Relaxed structures from a DFT study of Ga(iPr)3 adsorbed on hydroxylated α-Al2O3(0001), with 15.3 bridging OH per nm²

They can include metastable forms and reference structures, such as a clean host or a free molecule. Learned potentials proposed many of the starting structures, and made any amorphous part.

The free adsorbate (C9GaH21), relaxed in r2SCAN+rVV10:
31
C9GaH21
Ga -0.325 -0.28 0.164
C 1.387 -0.957 -2.074
C 0.371 -1.612 -1.136
C 0.983 -2.83 -0.441
H 2.256 -0.586 -1.524
H 1.762 -1.675 -2.815
H 0.964 -0.114 -2.627
H -0.483 -1.95 -1.735
H 1.841 -2.547 0.175
H 1.342 -3.563 -1.174
H 0.269 -3.345 0.207
C -2.693 1.133 1.224
C -2.239 0.24 0.073
C -2.486 0.915 -1.281
H -3.749 1.412 1.125
H -2.119 2.065 1.255
H -2.572 0.649 2.195
H -2.822 -0.689 0.094
H -2.204 0.275 -2.122
H -3.544 1.175 -1.409
H -1.921 1.848 -1.373
C 1.195 2.055 0.675
C 0.885 0.725 1.377
C 2.173 0.008 1.769
H 1.817 2.7 1.308
H 1.751 1.898 -0.255
H 0.292 2.62 0.428
H 0.315 0.952 2.286
H 2.772 -0.246 0.89
H 2.8 0.641 2.41
H 1.983 -0.92 2.312

A slab (Al49C9GaH42O84), relaxed in r2SCAN+rVV10 with the first 35 atoms held:
185
Lattice="12.5758 0 0 -6.2879 10.891 0 0 0 31" pbc="T T F"
Al 0.001 0 5
Al 8.085 1.556 5
Al 3.594 3.112 5
Al -0.897 4.668 5
Al 7.187 6.224 5
Al 2.696 7.78 5
Al -1.796 9.335 5
O 11.002 0.59 5.137
O 1.299 1.069 5.137
O 3.871 1.453 5.137
O 6.511 2.146 5.137
O 9.383 2.625 5.137
O -0.621 3.009 5.137
O 2.019 3.702 5.137
O 4.892 4.181 5.137
O 7.464 4.565 5.137
O -2.472 5.258 5.137
O 0.401 5.737 5.137
O 2.972 6.121 5.137
O 5.612 6.814 5.137
O -4.091 7.293 5.137
O -1.519 7.677 5.137
O 1.121 8.369 5.137
O 3.994 8.848 5.137
O 6.565 9.233 5.137
O -3.37 9.925 5.137
O -0.498 10.404 5.137
O 2.074 10.789 5.137
Al 5.391 1.038 6.002
Al 0.899 2.594 6.002
Al 8.984 4.149 6.002
Al 4.492 5.705 6.002
Al 0.001 7.261 6.002
Al -4.49 8.817 6.002
Al 3.594 10.373 6.002
Al 2.696 0.52 6.28
Al 10.78 2.074 6.282
Al 6.289 3.63 6.281
Al 1.798 5.187 6.281
Al -2.694 6.743 6.281
Al 5.39 8.299 6.28
Al 0.899 9.855 6.282
O 4.274 0.066 7.278
O 6.789 0.559 7.277
O 9.597 0.933 7.278
O -0.216 1.622 7.28
O 2.297 2.115 7.277
O 5.107 2.488 7.278
O 7.869 3.178 7.279
O 10.382 3.675 7.283
O 0.617 4.048 7.281
O 3.378 4.732 7.279
O 5.891 5.226 7.276
O 8.703 5.601 7.282
O -1.114 6.288 7.285
O 1.397 6.78 7.281
O 4.208 7.156 7.276
O 6.97 7.845 7.278
O -3.091 8.337 7.279
O -0.287 8.709 7.283
O 2.478 9.4 7.279
O 4.992 9.894 7.277
O -4.775 10.268 7.278
Al 7.186 6.222 8.147
Al 2.696 7.777 8.149
Al 8.086 1.556 8.152
Al 3.596 3.109 8.152
Al -0.894 4.667 8.152
Al -1.798 9.338 8.151
Al -6.288 10.89 8.151
Al 5.388 1.037 8.612
Al 0.9 2.592 8.611
Al 8.983 4.152 8.616
Al 4.49 5.703 8.61
Al -0.003 7.263 8.614
Al -4.496 8.82 8.609
Al 3.59 10.373 8.611
O 8.36 0.12 9.463
O 11.185 0.478 9.464
O 1.114 0.963 9.466
O 3.869 1.673 9.464
O 6.695 2.032 9.467
O 9.196 2.519 9.461
O -0.621 3.235 9.456
O 2.208 3.588 9.464
O 4.708 4.074 9.466
O 7.461 4.787 9.461
O -2.279 5.16 9.488
O 0.205 5.64 9.491
O 2.973 6.342 9.457
O 5.794 6.7 9.463
O 8.292 7.187 9.457
O -1.524 7.881 9.484
O 1.307 8.255 9.464
O 3.808 8.742 9.462
O 6.563 9.457 9.461
O -3.185 9.81 9.464
O -0.687 10.294 9.458
Al 2.697 0.514 10.39
Al 10.778 2.07 10.384
Al 6.29 3.626 10.391
Al 1.81 5.182 10.385
Al -2.721 6.745 10.388
Al 5.389 8.297 10.385
Al 0.9 9.851 10.386
Al 12.553 0.021 10.723
Al 8.063 1.573 10.726
Al 3.576 3.126 10.724
Al -0.907 4.672 10.724
Al 7.16 6.239 10.714
Al 2.677 7.8 10.719
Al -1.816 9.351 10.722
O -0.274 8.879 11.546
O 6.932 0.442 11.605
O 9.604 1.103 11.57
O -0.426 1.543 11.622
O 2.449 1.996 11.61
O 5.117 2.653 11.569
O 7.664 3.099 11.623
O -2.054 3.558 11.571
H 8.417 3.715 11.632
O 0.638 4.201 11.555
O 3.177 4.648 11.627
O 6.043 5.113 11.611
O 8.713 5.77 11.556
O 1.561 6.655 11.597
O 4.217 7.322 11.565
O 6.766 7.769 11.61
O -2.952 8.217 11.586
H 7.512 8.393 11.623
O 2.27 9.317 11.625
O 5.137 9.779 11.603
O -4.771 10.433 11.57
O -2.22 10.867 11.63
H 4.823 0.589 11.659
H 0.325 2.158 11.65
H 3.932 5.26 11.654
H -0.551 6.814 11.699
H 3.021 9.933 11.658
O -1.293 6.179 11.77
H 7.297 0.162 12.448
H 2.834 1.719 12.445
H -1.727 3.287 12.431
H 1.95 6.371 12.428
H 5.511 9.506 12.444
H 9.771 1.353 12.48
H 5.285 2.903 12.477
H 0.829 4.401 12.471
H 6.426 4.846 12.451
H 8.832 6.012 12.477
H 4.377 7.568 12.475
H -2.745 8.012 12.501
H -0.13 9.142 12.455
H -4.613 10.698 12.476
H 0.51 7.573 13.375
H 7.52 6.772 13.627
H 9.386 3.517 13.837
H -0.6 3.67 13.765
Ga -1.44 6.113 14.04
H -1.255 9.241 14.1
C 0.036 7.463 14.351
C -1.193 4.165 14.545
H 7.923 5.303 14.542
C 7.974 6.396 14.546
H -3.176 7.989 14.552
C 10.056 3.407 14.693
C -3.176 6.912 14.767
C -0.476 8.848 14.762
H 0.345 9.58 14.778
H 10.233 2.334 14.854
H 1.657 6.123 14.963
C 1.142 7.023 15.312
H 7.32 6.735 15.362
H 1.901 7.81 15.418
H 9.507 3.761 15.569
H 0.634 4.36 15.747
C -0.389 3.998 15.84
H -0.905 8.847 15.768
H -0.339 2.94 16.128
C -2.839 6.761 16.265
H 0.766 6.806 16.316
H -1.81 7.032 16.515
H -2.99 5.729 16.59
H -0.849 4.532 16.676
H -3.497 7.388 16.878

A slab (Al49C9GaH42O84), relaxed in r2SCAN+rVV10 with the first 35 atoms held:
185
Lattice="12.5758 0 0 -6.2879 10.891 0 0 0 31" pbc="T T F"
Al 0.001 0 5
Al 8.085 1.556 5
Al 3.594 3.112 5
Al -0.897 4.668 5
Al 7.187 6.224 5
Al 2.696 7.78 5
Al -1.796 9.335 5
O 11.002 0.59 5.137
O 1.299 1.069 5.137
O 3.871 1.453 5.137
O 6.511 2.146 5.137
O 9.383 2.625 5.137
O -0.621 3.009 5.137
O 2.019 3.702 5.137
O 4.892 4.181 5.137
O 7.464 4.565 5.137
O -2.472 5.258 5.137
O 0.401 5.737 5.137
O 2.972 6.121 5.137
O 5.612 6.814 5.137
O -4.091 7.293 5.137
O -1.519 7.677 5.137
O 1.121 8.369 5.137
O 3.994 8.848 5.137
O 6.565 9.233 5.137
O -3.37 9.925 5.137
O -0.498 10.404 5.137
O 2.074 10.789 5.137
Al 5.391 1.038 6.002
Al 0.899 2.594 6.002
Al 8.984 4.149 6.002
Al 4.492 5.705 6.002
Al 0.001 7.261 6.002
Al -4.49 8.817 6.002
Al 3.594 10.373 6.002
Al 2.696 0.519 6.282
Al 10.779 2.075 6.279
Al 6.289 3.632 6.281
Al 1.797 5.187 6.28
Al -2.694 6.742 6.282
Al 5.391 8.298 6.281
Al 0.9 9.854 6.28
O 4.276 0.064 7.285
O 6.786 0.556 7.28
O 9.597 0.932 7.275
O -0.216 1.621 7.278
O 2.299 2.113 7.279
O 5.103 2.487 7.28
O 7.867 3.176 7.278
O 10.381 3.67 7.275
O 0.614 4.044 7.276
O 3.378 4.733 7.278
O 5.891 5.227 7.278
O 8.699 5.601 7.277
O -1.114 6.29 7.279
O 1.399 6.782 7.277
O 4.208 7.155 7.279
O 6.97 7.847 7.28
O -3.092 8.345 7.287
O -0.281 8.716 7.281
O 2.48 9.398 7.279
O 4.993 9.893 7.277
O -4.771 10.268 7.284
Al 8.086 1.553 8.147
Al 3.593 3.112 8.148
Al -0.899 4.666 8.149
Al 6.287 10.89 8.148
Al 7.188 6.225 8.152
Al 2.697 7.776 8.152
Al -1.79 9.335 8.157
Al 5.388 1.038 8.613
Al 0.893 2.596 8.608
Al 8.978 4.15 8.61
Al 4.491 5.705 8.612
Al -0.001 7.259 8.611
Al -4.49 8.822 8.618
Al 3.59 10.369 8.61
O 8.358 0.117 9.455
O 11.182 0.474 9.462
O 1.105 0.964 9.459
O 3.874 1.659 9.481
O 6.693 2.036 9.462
O 9.196 2.517 9.458
O -0.625 3.232 9.459
O 2.207 3.589 9.457
O 4.707 4.071 9.463
O 7.461 4.789 9.462
O -2.289 5.144 9.46
O 0.215 5.628 9.462
O 2.971 6.341 9.464
O 5.796 6.7 9.469
O 8.297 7.186 9.459
O -1.521 7.905 9.458
O 1.306 8.255 9.464
O 3.809 8.741 9.467
O 6.566 9.456 9.467
O -3.181 9.834 9.5
O -0.698 10.306 9.49
Al 2.67 0.53 10.389
Al 10.774 2.072 10.382
Al 6.293 3.628 10.39
Al 1.798 5.181 10.387
Al -2.694 6.738 10.381
Al 5.391 8.294 10.392
Al 0.906 9.847 10.387
Al 12.546 0.018 10.717
Al 8.064 1.571 10.713
Al 3.579 3.132 10.714
Al -0.922 4.686 10.719
Al 7.166 6.242 10.725
Al 2.675 7.796 10.725
Al -1.81 9.345 10.736
O 6.928 0.438 11.572
O 9.6 1.096 11.562
O -0.426 1.548 11.607
O 2.448 1.995 11.565
H 0.312 2.182 11.605
O 5.109 2.657 11.578
O 7.666 3.094 11.614
O -2.052 3.555 11.601
H 8.421 3.706 11.643
O 0.62 4.202 11.563
O 3.168 4.644 11.627
O 6.041 5.108 11.611
O 8.708 5.767 11.564
O -1.324 6.207 11.611
O 1.547 6.662 11.605
H -0.573 6.824 11.642
O 4.216 7.321 11.57
O 6.765 7.765 11.626
O -2.966 8.224 11.563
H 7.523 8.374 11.643
O -0.269 8.863 11.565
O 2.27 9.316 11.626
O 5.143 9.78 11.613
O -4.769 10.452 11.58
H 4.87 0.582 11.709
H 3.917 5.264 11.658
H 3.018 9.937 11.66
O -2.171 10.851 11.801
H 7.253 0.18 12.438
H -1.68 3.279 12.441
H 6.427 4.829 12.445
H 1.919 6.387 12.446
H -2.677 7.964 12.44
H 5.529 9.501 12.446
H 9.755 1.341 12.474
H 2.734 1.795 12.46
H 5.225 2.956 12.48
H 0.791 4.437 12.474
H 8.896 5.995 12.475
H 4.382 7.569 12.479
H -0.078 9.093 12.475
H -4.668 10.731 12.492
H 1.006 1.423 13.519
H 6.617 1.863 13.503
H -1.463 7.794 13.721
H -3.894 8.864 13.845
H 0.273 10.293 14.046
H 3.254 2.458 14.098
Ga -2.26 10.827 14.116
C 1.392 1.474 14.538
C 6.585 1.497 14.528
C 2.918 1.564 14.646
H -2.672 6.9 14.641
C -2.135 7.858 14.581
C -3.102 9.051 14.581
C 5.97 0.103 14.657
H 7.617 1.512 14.906
H 0.92 2.353 14.997
H 1.006 0.604 15.075
H 6.032 2.228 15.126
H -1.488 7.892 15.46
C -3.766 9.109 15.962
H -4.552 9.861 16.026
C 3.27 1.819 16.121
C -0.164 10.512 16.107
H -4.219 8.142 16.218
H 4.329 2.021 16.276
H -0.515 9.491 16.254
H 0.888 10.544 16.416
H 2.712 2.683 16.503
H -3.037 9.331 16.747
H 5.573 0.258 16.803
H 3.001 0.967 16.752

A slab (Al49C9GaH42O84), relaxed in r2SCAN+rVV10 with the first 35 atoms held:
185
Lattice="12.5758 0 0 -6.2879 10.891 0 0 0 31" pbc="T T F"
Al 0.001 0 5
Al 8.085 1.556 5
Al 3.594 3.112 5
Al -0.897 4.668 5
Al 7.187 6.224 5
Al 2.696 7.78 5
Al -1.796 9.335 5
O 11.002 0.59 5.137
O 1.299 1.069 5.137
O 3.871 1.453 5.137
O 6.511 2.146 5.137
O 9.383 2.625 5.137
O -0.621 3.009 5.137
O 2.019 3.702 5.137
O 4.892 4.181 5.137
O 7.464 4.565 5.137
O -2.472 5.258 5.137
O 0.401 5.737 5.137
O 2.972 6.121 5.137
O 5.612 6.814 5.137
O -4.091 7.293 5.137
O -1.519 7.677 5.137
O 1.121 8.369 5.137
O 3.994 8.848 5.137
O 6.565 9.233 5.137
O -3.37 9.925 5.137
O -0.498 10.404 5.137
O 2.074 10.789 5.137
Al 5.391 1.038 6.002
Al 0.899 2.594 6.002
Al 8.984 4.149 6.002
Al 4.492 5.705 6.002
Al 0.001 7.261 6.002
Al -4.49 8.817 6.002
Al 3.594 10.373 6.002
Al 2.696 0.519 6.281
Al 10.78 2.075 6.28
Al 6.289 3.632 6.282
Al 1.797 5.187 6.28
Al -2.694 6.742 6.282
Al 5.391 8.298 6.281
Al 0.9 9.854 6.28
O 4.276 0.064 7.284
O 6.787 0.556 7.28
O 9.598 0.932 7.276
O -0.215 1.621 7.279
O 2.299 2.113 7.279
O 5.104 2.486 7.282
O 7.868 3.176 7.279
O 10.382 3.671 7.276
O 0.615 4.044 7.278
O 3.377 4.733 7.277
O 5.891 5.227 7.277
O 8.699 5.601 7.277
O -1.113 6.289 7.28
O 1.399 6.782 7.277
O 4.209 7.155 7.279
O 6.97 7.846 7.28
O -3.092 8.343 7.284
O -0.281 8.716 7.28
O 2.48 9.399 7.279
O 4.993 9.893 7.277
O -4.772 10.268 7.283
Al 8.086 1.553 8.149
Al 3.592 3.113 8.149
Al -6.288 10.889 8.15
Al -0.898 4.666 8.151
Al 7.188 6.225 8.152
Al 2.698 7.776 8.151
Al -1.792 9.335 8.151
Al 5.387 1.039 8.614
Al 0.894 2.595 8.609
Al 8.979 4.15 8.61
Al 4.491 5.705 8.611
Al 0.001 7.259 8.61
Al -4.491 8.821 8.617
Al 3.592 10.37 8.609
O 8.362 0.118 9.456
O 11.184 0.475 9.463
O 1.107 0.963 9.462
O 3.87 1.657 9.483
O 6.696 2.033 9.465
O 9.196 2.518 9.461
O -0.624 3.233 9.46
O 2.207 3.588 9.461
O 4.706 4.072 9.458
O 7.463 4.788 9.463
O -2.289 5.146 9.463
O 0.216 5.63 9.466
O 2.971 6.34 9.464
O 5.796 6.7 9.468
O 8.297 7.186 9.459
O -1.52 7.902 9.454
O 1.31 8.255 9.462
O 3.81 8.74 9.466
O 6.565 9.456 9.466
O -3.18 9.829 9.492
O -0.694 10.307 9.488
Al 2.67 0.521 10.395
Al 10.776 2.074 10.383
Al 6.293 3.629 10.388
Al 1.8 5.18 10.39
Al -2.696 6.738 10.383
Al 5.392 8.294 10.391
Al 0.913 9.849 10.383
Al 12.547 0.018 10.72
Al 8.066 1.575 10.719
Al 3.581 3.131 10.715
Al -0.922 4.689 10.723
Al 7.165 6.242 10.726
Al 2.678 7.793 10.723
Al -1.804 9.337 10.721
O -0.258 8.868 11.549
O 6.948 0.431 11.595
O 9.605 1.098 11.564
O -0.426 1.551 11.607
O 2.453 1.996 11.577
H 0.312 2.185 11.598
O 5.117 2.661 11.557
O 7.663 3.093 11.626
O -2.052 3.558 11.601
O 0.62 4.204 11.566
O 3.17 4.643 11.629
O 6.039 5.11 11.609
O 8.706 5.772 11.57
O -1.324 6.211 11.621
O 1.549 6.662 11.607
H -0.571 6.825 11.649
O 4.218 7.319 11.569
O 6.766 7.768 11.625
O -2.959 8.226 11.564
H 7.521 8.38 11.637
O 2.279 9.315 11.626
O 5.141 9.78 11.612
O -4.772 10.45 11.579
H 4.835 0.579 11.714
H 8.417 3.706 11.656
H 3.921 5.261 11.661
H 3.033 9.928 11.655
O -2.194 10.833 11.775
H 7.33 0.153 12.432
H -1.682 3.284 12.444
H 6.417 4.829 12.446
H 1.923 6.389 12.447
H -2.642 7.958 12.428
H 5.526 9.504 12.447
H 9.765 1.345 12.475
H 2.67 1.811 12.492
H 5.249 2.95 12.461
H 0.788 4.443 12.478
H 8.875 6.02 12.48
H 4.383 7.567 12.479
H -0.069 9.073 12.464
H -4.644 10.701 12.498
H 5.827 1.32 13.352
H 0.929 1.596 13.561
H -1.412 8.239 13.657
H -3.988 8.029 13.896
Ga -2.302 10.663 14.063
H 4.121 2.918 14.235
C 5.43 1.152 14.352
C -1.958 8.698 14.49
H -4.827 10.272 14.531
C 1.374 1.523 14.553
H 2.012 2.398 14.707
C -3.252 7.895 14.694
C 2.131 0.215 14.787
H -3.035 6.821 14.782
H 0.816 10.695 14.775
C 4.915 2.499 14.864
H 5.727 3.241 14.904
C 6.616 0.688 15.198
H 7.379 1.476 15.262
H 0.544 1.613 15.267
H -3.75 8.184 15.623
H -0.045 8.863 15.554
C -1.057 8.494 15.715
H 4.509 2.433 15.877
H -0.983 7.428 15.964
H 6.331 0.432 16.223
C 2.424 0.097 16.295
H 3.063 0.917 16.635
H -1.446 8.998 16.605
H -3.372 10.055 16.57
H 1.495 0.158 16.875

A slab (Al49C9GaH42O84), relaxed in r2SCAN+rVV10 with the first 35 atoms held:
185
Lattice="12.5758 0 0 -6.2879 10.891 0 0 0 31" pbc="T T F"
Al 0.001 0 5
Al 8.085 1.556 5
Al 3.594 3.112 5
Al -0.897 4.668 5
Al 7.187 6.224 5
Al 2.696 7.78 5
Al -1.796 9.335 5
O 11.002 0.59 5.137
O 1.299 1.069 5.137
O 3.871 1.453 5.137
O 6.511 2.146 5.137
O 9.383 2.625 5.137
O -0.621 3.009 5.137
O 2.019 3.702 5.137
O 4.892 4.181 5.137
O 7.464 4.565 5.137
O -2.472 5.258 5.137
O 0.401 5.737 5.137
O 2.972 6.121 5.137
O 5.612 6.814 5.137
O -4.091 7.293 5.137
O -1.519 7.677 5.137
O 1.121 8.369 5.137
O 3.994 8.848 5.137
O 6.565 9.233 5.137
O -3.37 9.925 5.137
O -0.498 10.404 5.137
O 2.074 10.789 5.137
Al 5.391 1.038 6.002
Al 0.899 2.594 6.002
Al 8.984 4.149 6.002
Al 4.492 5.705 6.002
Al 0.001 7.261 6.002
Al -4.49 8.817 6.002
Al 3.594 10.373 6.002
Al 2.696 0.519 6.281
Al 10.779 2.075 6.28
Al 6.289 3.632 6.282
Al 1.797 5.187 6.28
Al -2.694 6.742 6.282
Al 5.391 8.298 6.282
Al 0.9 9.854 6.28
O 4.274 0.064 7.286
O 6.785 0.556 7.28
O 9.597 0.932 7.277
O -0.217 1.621 7.278
O 2.299 2.113 7.277
O 5.103 2.486 7.281
O 7.868 3.176 7.279
O 10.381 3.67 7.276
O 0.614 4.044 7.277
O 3.377 4.733 7.277
O 5.891 5.226 7.278
O 8.699 5.601 7.278
O -1.114 6.289 7.278
O 1.399 6.782 7.276
O 4.209 7.156 7.278
O 6.971 7.846 7.28
O -3.093 8.345 7.286
O -0.281 8.716 7.279
O 2.481 9.399 7.278
O 4.993 9.894 7.277
O -4.771 10.268 7.285
Al 0 0 8.148
Al 3.592 3.113 8.147
Al -0.899 4.666 8.15
Al 8.085 1.553 8.151
Al 7.188 6.224 8.152
Al 2.698 7.777 8.151
Al -1.79 9.333 8.153
Al 5.386 1.039 8.614
Al 0.892 2.596 8.608
Al 8.978 4.147 8.611
Al 4.492 5.704 8.611
Al 0.002 7.26 8.609
Al -4.492 8.822 8.618
Al 3.589 10.371 8.611
O -1.521 7.902 9.449
O 8.358 0.118 9.458
O 11.182 0.478 9.465
O 1.104 0.967 9.459
O 3.868 1.659 9.482
O 6.694 2.034 9.464
O 9.196 2.517 9.464
O -0.624 3.231 9.463
O 2.206 3.587 9.457
O 4.708 4.068 9.459
O 7.462 4.787 9.464
O -2.287 5.142 9.461
O 0.215 5.63 9.462
O 2.972 6.344 9.459
O 5.797 6.699 9.468
O 8.299 7.187 9.462
O 1.309 8.257 9.461
O 3.81 8.742 9.466
O 6.565 9.457 9.467
O -3.185 9.829 9.506
O -0.698 10.305 9.487
Al 2.668 0.532 10.395
Al 10.775 2.073 10.391
Al 6.292 3.626 10.393
Al 1.799 5.184 10.381
Al -2.691 6.733 10.374
Al 5.391 8.293 10.393
Al 0.906 9.848 10.388
Al 12.539 0.019 10.715
Al 8.062 1.571 10.72
Al 3.579 3.13 10.713
Al -0.918 4.683 10.722
Al 7.167 6.239 10.726
Al 2.676 7.798 10.722
Al -1.807 9.345 10.728
O -0.267 8.854 11.545
O 6.925 0.437 11.581
O 9.6 1.095 11.565
O -0.426 1.541 11.625
O 2.445 2.002 11.587
H 0.32 2.164 11.64
O 5.113 2.651 11.568
O 7.661 3.091 11.626
O -2.049 3.555 11.604
O 0.625 4.207 11.566
O 3.174 4.658 11.602
O 6.036 5.108 11.606
H 3.925 5.275 11.635
O 8.709 5.767 11.566
O -1.318 6.205 11.618
O 1.548 6.664 11.604
H -0.565 6.82 11.639
O 4.215 7.32 11.569
O 6.763 7.761 11.627
O -2.929 8.205 11.578
H 7.514 8.375 11.649
O 2.27 9.316 11.626
O 5.143 9.776 11.613
O -4.777 10.467 11.579
H 4.866 0.588 11.691
H 8.415 3.705 11.656
H 3.018 9.936 11.661
O -2.178 10.86 11.778
H 7.25 0.177 12.446
H -1.68 3.28 12.446
H 1.929 6.389 12.441
H -2.568 7.9 12.414
H 9.758 1.331 12.479
H 2.725 1.8 12.485
H 5.236 2.917 12.48
H 0.785 4.466 12.473
H 6.402 4.832 12.45
H 8.883 6.008 12.476
H 4.382 7.57 12.477
H -0.077 9.046 12.464
H 5.527 9.508 12.452
H -4.715 10.792 12.479
H -3.93 9.107 13.256
H 3.442 3.476 13.527
H 6.585 1.653 13.819
H 0.094 9.994 13.902
Ga -2.354 10.844 14.082
C -3.672 9.323 14.29
H -2.164 7.716 14.396
H 2.021 1.684 14.479
C 3.644 3.08 14.521
H -5.454 10.581 14.608
C -0.424 10.624 14.639
C 6.631 1.056 14.733
H 4.724 3.118 14.695
C 3.084 1.677 14.758
H -3.816 7.202 14.779
H 6.858 8.849 14.844
C -3.099 8.032 14.875
H 7.692 0.882 14.962
C -4.992 9.662 14.987
H 3.196 3.792 15.229
H 6.237 1.67 15.547
H -2.878 8.13 15.942
H -0.703 8.864 15.92
C -0.314 9.881 15.976
H -4.877 9.792 16.066
C 3.15 1.39 16.27
H 0.733 9.817 16.299
H 2.847 0.375 16.541
H 4.169 1.535 16.641
H 2.507 2.08 16.829
H -0.859 10.398 16.77

A slab (Al49C9GaH42O84), relaxed in r2SCAN+rVV10 with the first 35 atoms held:
185
Lattice="12.5758 0 0 -6.2879 10.891 0 0 0 31" pbc="T T F"
Al 0.001 0 5
Al 8.085 1.556 5
Al 3.594 3.112 5
Al -0.897 4.668 5
Al 7.187 6.224 5
Al 2.696 7.78 5
Al -1.796 9.335 5
O 11.002 0.59 5.137
O 1.299 1.069 5.137
O 3.871 1.453 5.137
O 6.511 2.146 5.137
O 9.383 2.625 5.137
O -0.621 3.009 5.137
O 2.019 3.702 5.137
O 4.892 4.181 5.137
O 7.464 4.565 5.137
O -2.472 5.258 5.137
O 0.401 5.737 5.137
O 2.972 6.121 5.137
O 5.612 6.814 5.137
O -4.091 7.293 5.137
O -1.519 7.677 5.137
O 1.121 8.369 5.137
O 3.994 8.848 5.137
O 6.565 9.233 5.137
O -3.37 9.925 5.137
O -0.498 10.404 5.137
O 2.074 10.789 5.137
Al 5.391 1.038 6.002
Al 0.899 2.594 6.002
Al 8.984 4.149 6.002
Al 4.492 5.705 6.002
Al 0.001 7.261 6.002
Al -4.49 8.817 6.002
Al 3.594 10.373 6.002
Al 2.695 0.521 6.28
Al 10.779 2.075 6.28
Al 6.289 3.631 6.283
Al 1.798 5.188 6.282
Al -2.694 6.741 6.279
Al 5.389 8.298 6.28
Al 0.9 9.854 6.28
O 4.272 0.068 7.287
O 6.787 0.558 7.276
O 9.598 0.932 7.278
O -0.214 1.622 7.278
O 2.301 2.119 7.285
O 5.1 2.486 7.29
O 7.868 3.177 7.277
O 10.382 3.671 7.275
O 0.618 4.045 7.283
O 3.374 4.734 7.285
O 5.889 5.226 7.279
O 8.699 5.601 7.277
O -1.113 6.289 7.28
O 1.4 6.783 7.278
O 4.21 7.158 7.278
O 6.971 7.844 7.281
O -3.091 8.335 7.273
O -0.282 8.712 7.276
O 2.481 9.401 7.279
O 4.993 9.894 7.276
O -4.774 10.27 7.279
Al 8.085 1.555 8.149
Al -1.79 9.327 8.142
Al 6.286 10.89 8.145
Al 3.592 3.12 8.171
Al -0.899 4.668 8.152
Al 7.188 6.218 8.155
Al 2.699 7.779 8.152
Al 5.388 1.041 8.612
Al 0.896 2.607 8.61
Al 8.982 4.151 8.611
Al 4.491 5.709 8.616
Al 0.005 7.258 8.613
Al -4.5 8.803 8.602
Al 3.591 10.375 8.613
O -3.183 9.793 9.448
O 8.359 0.122 9.461
O 11.192 0.48 9.463
O 1.122 0.982 9.465
O 3.847 1.675 9.497
O 6.696 2.035 9.458
O 9.195 2.518 9.457
O -0.627 3.231 9.455
O 2.205 3.576 9.503
O 4.702 4.076 9.467
O 7.464 4.791 9.46
O -2.285 5.146 9.463
O 0.218 5.627 9.465
O 2.973 6.35 9.46
O 5.8 6.707 9.469
O 8.303 7.185 9.466
O -1.517 7.896 9.463
O 1.308 8.263 9.462
O 3.814 8.749 9.468
O 6.571 9.465 9.461
O -0.686 10.297 9.463
Al 2.693 0.472 10.305
Al 10.773 2.076 10.382
Al 6.296 3.638 10.386
Al 1.802 5.196 10.396
Al -2.689 6.734 10.392
Al 5.399 8.306 10.396
Al 0.906 9.854 10.388
Al -0.018 0.034 10.72
Al 8.062 1.58 10.72
Al -0.91 4.68 10.724
Al 7.169 6.248 10.729
Al 2.679 7.807 10.724
Al -1.809 9.339 10.714
Al 3.577 3.147 10.774
H 4.889 0.578 11.538
O 5.148 2.666 11.535
O -4.738 10.5 11.537
O 4.09 0.018 11.575
O 6.921 0.453 11.593
O 9.601 1.095 11.561
O -0.43 1.552 11.617
H 0.28 2.213 11.648
O 7.67 3.103 11.619
O 10.519 3.555 11.584
H 8.428 3.711 11.644
O 0.638 4.19 11.552
O 3.177 4.688 11.626
O 6.039 5.121 11.602
O 8.712 5.773 11.567
O -1.315 6.203 11.627
O 1.54 6.681 11.584
H -0.557 6.812 11.649
O 4.22 7.337 11.57
O 6.774 7.775 11.627
O -2.946 8.234 11.603
O -0.276 8.888 11.568
O 2.27 9.328 11.625
O 5.163 9.792 11.615
H 3.926 5.307 11.652
H 7.536 8.377 11.658
H 3.014 9.952 11.656
O 2.576 2.068 11.934
H 3.225 1.424 12.272
H -1.724 3.295 12.446
H 1.873 6.402 12.441
H -4.611 10.772 12.447
H 7.261 0.197 12.454
H 9.778 1.333 12.471
H 5.334 2.813 12.462
H 0.826 4.324 12.485
H 6.382 4.835 12.452
H 8.885 5.989 12.482
H 4.38 7.574 12.484
H -2.598 7.969 12.457
H -0.092 9.097 12.483
H 5.544 9.517 12.453
H 5.04 1.198 13.718
H -3.249 10.349 13.731
H -0.949 4.4 13.79
H 0.62 0.508 13.939
H 4.413 3.748 13.932
H 0.751 5.92 13.857
Ga 2.199 2.518 14.111
H -0.872 2.747 14.436
H 2.375 5.603 14.498
C 1.443 0.718 14.638
C 5.08 1.804 14.626
C 4.089 2.975 14.643
C -0.581 3.786 14.618
C -3.855 10.435 14.638
C 1.307 5.442 14.67
H 6.117 2.149 14.75
C 0.934 3.958 14.771
H -4.372 9.477 14.785
H 4.874 1.127 15.459
H -1.125 4.131 15.506
H -3.151 10.543 15.467
H 1.031 5.996 15.575
H 1.174 3.657 15.805
C 0.822 0.814 16.038
C 4.108 3.605 16.041
H 0.021 1.552 16.098
H 3.501 4.509 16.107
H 5.129 3.872 16.343
H -5.884 10.74 16.352
H 1.575 1.086 16.785
H 3.732 2.904 16.794

The free adsorbate (C9GaH21), relaxed in r2SCAN+rVV10:
31
C9GaH21
Ga 0.151 0.111 -0.226
C 0.961 -2.244 1.215
C 0.509 -1.844 -0.194
C -0.685 -2.686 -0.639
H 0.172 -2.068 1.952
H 1.208 -3.312 1.261
H 1.847 -1.694 1.543
H 1.342 -2.029 -0.883
H -1.551 -2.528 0.01
H -0.45 -3.757 -0.602
H -0.998 -2.458 -1.661
C 1.184 2.795 -0.87
C 1.521 1.314 -1.015
C 2.9 0.997 -0.43
H 1.943 3.429 -1.345
H 1.136 3.09 0.182
H 0.219 3.045 -1.318
H 1.547 1.063 -2.084
H 3.173 -0.053 -0.56
H 3.682 1.602 -0.903
H 2.94 1.216 0.642
C -2.051 0.162 1.758
C -1.542 0.857 0.498
C -2.593 0.798 -0.617
H -2.996 0.603 2.1
H -2.241 -0.9 1.581
H -1.342 0.232 2.587
H -1.356 1.912 0.73
H -2.813 -0.234 -0.906
H -3.539 1.246 -0.291
H -2.279 1.333 -1.519
